Relaxed structures from a DFT study of a single Cu adatom on Ta(110) with Ga in a quarter of its top layer

They can include metastable forms and reference structures, such as a clean host or a free molecule. Learned potentials proposed many of the starting structures, and made any amorphous part.

A clean slab (Ga4Ta60), relaxed in r2SCAN+rVV10 with the first 32 atoms held:
64
Lattice="11.4114 0 0 -3.8038 10.7588 0 0 0 22.5" pbc="T T F"
Ta 0 0 2
Ta 2.853 0 2
Ta 5.706 0 2
Ta 8.559 0 2
Ta -0.951 2.69 2
Ta 1.902 2.69 2
Ta 4.755 2.69 2
Ta 7.608 2.69 2
Ta -1.902 5.38 2
Ta 0.951 5.379 2
Ta 3.804 5.38 2
Ta 6.657 5.379 2
Ta -2.853 8.069 2
Ta 0 8.069 2
Ta 2.853 8.069 2
Ta 5.706 8.069 2
Ta 0.951 1.345 4.329
Ta 3.804 1.345 4.329
Ta 6.657 1.345 4.329
Ta 9.51 1.345 4.329
Ta 0 4.035 4.329
Ta 2.853 4.035 4.329
Ta 5.706 4.035 4.329
Ta 8.559 4.035 4.329
Ta -0.951 6.724 4.329
Ta 1.902 6.724 4.329
Ta 4.755 6.724 4.329
Ta 7.608 6.724 4.329
Ta -1.902 9.414 4.329
Ta 0.951 9.414 4.329
Ta 3.804 9.414 4.329
Ta 6.657 9.414 4.329
Ta 2.845 0.006 6.631
Ta 8.55 0.006 6.631
Ta -0.943 2.684 6.631
Ta 1.934 2.735 6.645
Ta 4.763 2.684 6.631
Ta 7.639 2.735 6.645
Ta 3.772 5.335 6.645
Ta 9.478 5.335 6.645
Ta 0.943 5.385 6.631
Ta 6.649 5.385 6.631
Ta -2.845 8.063 6.631
Ta 0.032 8.114 6.645
Ta 2.861 8.063 6.631
Ta 5.737 8.114 6.645
Ta 1.87 10.714 6.645
Ta 7.576 10.714 6.645
Ta 3.804 1.345 8.802
Ta 9.51 1.345 8.802
Ta 0 4.035 8.802
Ta 5.706 4.035 8.802
Ta 1.902 6.724 8.802
Ta 7.608 6.724 8.802
Ta -1.902 9.414 8.802
Ta 3.804 9.414 8.802
Ga 0.951 1.345 8.922
Ga 6.657 1.345 8.922
Ta 2.853 4.035 8.946
Ta 8.559 4.035 8.946
Ga -0.951 6.724 8.922
Ga 4.755 6.724 8.922
Ta 0.951 9.414 8.946
Ta 6.657 9.414 8.946

A clean slab (Ga4Ta60), relaxed in PBEsol with the first 32 atoms held:
64
Lattice="11.3674 0 0 -3.7891 10.7173 0 0 0 22.4132" pbc="T T F"
Ta 0 0 1.992
Ta 2.842 0 1.992
Ta 5.684 0 1.992
Ta 8.526 0 1.992
Ta -0.947 2.679 1.992
Ta 1.895 2.679 1.992
Ta 4.736 2.679 1.992
Ta 7.578 2.679 1.992
Ta -1.895 5.359 1.992
Ta 0.947 5.359 1.992
Ta 3.789 5.359 1.992
Ta 6.631 5.359 1.992
Ta -2.842 8.038 1.992
Ta 0 8.038 1.992
Ta 2.842 8.038 1.992
Ta 5.684 8.038 1.992
Ta 0.947 1.34 4.313
Ta 3.789 1.34 4.313
Ta 6.631 1.34 4.313
Ta 9.473 1.34 4.313
Ta 0 4.019 4.313
Ta 2.842 4.019 4.313
Ta 5.684 4.019 4.313
Ta 8.525 4.019 4.313
Ta -0.947 6.698 4.313
Ta 1.895 6.698 4.313
Ta 4.736 6.698 4.313
Ta 7.578 6.698 4.313
Ta -1.895 9.378 4.313
Ta 0.947 9.378 4.313
Ta 3.789 9.378 4.313
Ta 6.631 9.378 4.313
Ta 2.833 0.006 6.606
Ta 8.517 0.006 6.606
Ta -0.938 2.673 6.606
Ta 1.924 2.721 6.615
Ta 4.745 2.673 6.606
Ta 7.608 2.721 6.615
Ta 3.76 5.317 6.615
Ta 9.443 5.317 6.615
Ta 0.938 5.365 6.606
Ta 6.622 5.365 6.606
Ta -2.833 8.032 6.606
Ta 2.851 8.032 6.606
Ta 0.03 8.08 6.615
Ta 5.713 8.08 6.615
Ta 1.865 10.675 6.615
Ta 7.549 10.675 6.615
Ta 3.789 1.34 8.765
Ta 9.473 1.34 8.765
Ta 0 4.019 8.765
Ta 5.684 4.019 8.765
Ta 1.895 6.698 8.765
Ta 7.578 6.698 8.765
Ta -1.895 9.378 8.765
Ta 3.789 9.378 8.765
Ga 0.947 1.34 8.897
Ga 6.631 1.34 8.897
Ta 2.842 4.019 8.893
Ta 8.525 4.019 8.893
Ga -0.947 6.698 8.897
Ga 4.736 6.698 8.897
Ta 0.947 9.378 8.893
Ta 6.631 9.378 8.893

A clean slab (Ga4Ta60), relaxed in RPBE with the first 32 atoms held:
64
Lattice="11.5673 0 0 -3.8558 10.9058 0 0 0 22.8073" pbc="T T F"
Ta 0 0 2.027
Ta 2.892 0 2.027
Ta 5.784 0 2.027
Ta 8.675 0 2.027
Ta -0.964 2.727 2.027
Ta 1.928 2.727 2.027
Ta 4.82 2.727 2.027
Ta 7.712 2.727 2.027
Ta -1.928 5.453 2.027
Ta 0.964 5.453 2.027
Ta 3.856 5.453 2.027
Ta 6.748 5.453 2.027
Ta -2.892 8.179 2.027
Ta 0 8.179 2.027
Ta 2.892 8.179 2.027
Ta 5.784 8.179 2.027
Ta 0.964 1.363 4.388
Ta 3.856 1.363 4.388
Ta 6.748 1.363 4.388
Ta 9.639 1.363 4.388
Ta 0 4.09 4.388
Ta 2.892 4.09 4.388
Ta 5.784 4.09 4.388
Ta 8.675 4.09 4.388
Ta -0.964 6.816 4.388
Ta 1.928 6.816 4.388
Ta 4.82 6.816 4.388
Ta 7.712 6.816 4.388
Ta -1.928 9.543 4.388
Ta 0.964 9.543 4.388
Ta 3.856 9.543 4.388
Ta 6.748 9.543 4.388
Ta 2.887 0.004 6.719
Ta 8.671 0.004 6.719
Ta -0.959 2.723 6.719
Ta 4.825 2.723 6.719
Ta 1.958 2.769 6.738
Ta 7.742 2.769 6.738
Ta 3.825 5.41 6.738
Ta 9.609 5.41 6.738
Ta 0.959 5.457 6.719
Ta 6.743 5.457 6.719
Ta -2.887 8.176 6.719
Ta 0.03 8.222 6.738
Ta 2.897 8.176 6.719
Ta 5.814 8.222 6.738
Ta 1.898 10.863 6.738
Ta 7.681 10.863 6.738
Ta 3.856 1.363 8.911
Ta 9.639 1.363 8.911
Ta 0 4.09 8.911
Ta 5.784 4.09 8.911
Ta 1.928 6.816 8.911
Ta 7.712 6.816 8.911
Ta -1.928 9.543 8.911
Ta 3.856 9.543 8.911
Ga 0.964 1.363 9.101
Ga 6.748 1.363 9.101
Ta 2.892 4.09 9.053
Ta 8.675 4.09 9.053
Ga -0.964 6.816 9.101
Ga 4.82 6.816 9.101
Ta 0.964 9.543 9.053
Ta 6.748 9.543 9.053
